Computed properties of RbInAsH (P3m1)

RbInAsH was derived from RbAlAsH (P3m1; itself a constructed crystal) by replacing Al by In.

Structure relaxed by r2SCAN in the program VASP. Also run on that structure: G0W0@HSE06 (VASP).

Computing times, on virtual CPUs of a shared Intel Xeon server
Method | k-points | One run
r2SCAN (VASP) | 8×8×5 | not given
MS2 (GPAW) | 8×8×5 | 2.3 min on 2 CPUs
DD-r2SCANH (VASP) | 4×4×3 | not given
HSE06 (VASP) | 4×4×3 | not given
G0W0@HSE06 (VASP) | 4×4×2 | not given
evGW@r2SCAN (VASP) | 4×4×2 | not given
RPA@r2SCAN (VASP) | n/a | not given
One run is the wall time to compute the 4-atom cell from scratch, at fixed geometry with those k-points, plus any analysis of its bands, orbitals and charges, which differs between methods. One run of DD-r2SCANH (VASP) leaves out the run for its permittivity. Semilocal runs correct the energies, forces and stresses of HSE06 (VASP) for a coarse k-mesh, and a single run's time leaves them out. The RPA's time for a cell covers about twenty starts of its program, on the primitive cell and several k-meshes, which count as one run.

The G0W0@HSE06 gap is rough, as its basis and k-mesh aren't fully converged. A mobility here is the drift mobility that phonons alone allow, with no impurities, defects or alloy disorder; a Hall mobility can be 0.6 to 2 times that. It is from the Boltzmann equation at the r2SCAN geometry, with bands fitted to a separate HSE06 run and spin–orbit coupling added. The phonons and couplings are PBEsol's, as the program for them takes no meta-GGA. The phonons are adjusted to match the speeds of sound and zone-centre vibrations of r2SCAN (VASP), and PBEsol's permittivity is lowered by a rule tuned to measured ones. In tests with r2SCAN the mobility was 0.7 to 1.2 times the highest measured one for the purest crystals (Si, Ge, GaAs and InP). Across 33 crystals this ratio was typically 1.3, as it was with PBEsol, and between 0.8 and 5 in four cases out of five. A change of under about 10% can be numerical.

The crystal is trigonal (P3m1). Its primitive cell in JSON:
{"lattice_angstrom": [[4.3485, 0.0, 0.0], [-2.1742, 3.7659, 0.0], [0.0, 0.0, 6.4241]], "species": ["H", "In", "As", "Rb"], "fractional": [[0.3333, 0.6667, 0.1846], [0.3333, 0.6667, 0.4687], [0.6667, 0.3333, 0.6106], [0.0, 0.0, 0.9958]]}

At 0 K, r2SCAN finds no imaginary vibration at the zone centre. The RPA's numerical error is about 5 meV per atom in a crystal with a clear gap and 15 in one without, or at times three times that, so it doesn't resolve smaller differences. In RPA@r2SCAN (VASP), at the r2SCAN geometry, this crystal's formation energy from the elements is −0.388 eV/atom.

Property | Method and value
Band gap (eV) | r2SCAN gives 1.10, G0W0@HSE06 gives 1.79
Formation energy (eV/atom) | r2SCAN gives −0.454
Volume per atom (Å³) | r2SCAN gives 26.30
Electron mobility at 300 K (mean over directions), in cm²/(V s) | r2SCAN gives 791

In r2SCAN the gap is direct; the valence edge is mainly As p and In p; the conduction edge is mainly In s and As s. evGW@r2SCAN tends to overestimate gaps. The self-consistent evGW@r2SCAN in the program VASP gives a band gap of 1.78 eV. optPBE-vdW typically makes a semiconductor's gap 1.0 eV too narrow. OptPBE-vdW in the program VASP disagrees on the band gap, giving 0.58 eV. WC in the program GPAW disagrees on the formation energy, giving −0.316 eV/atom.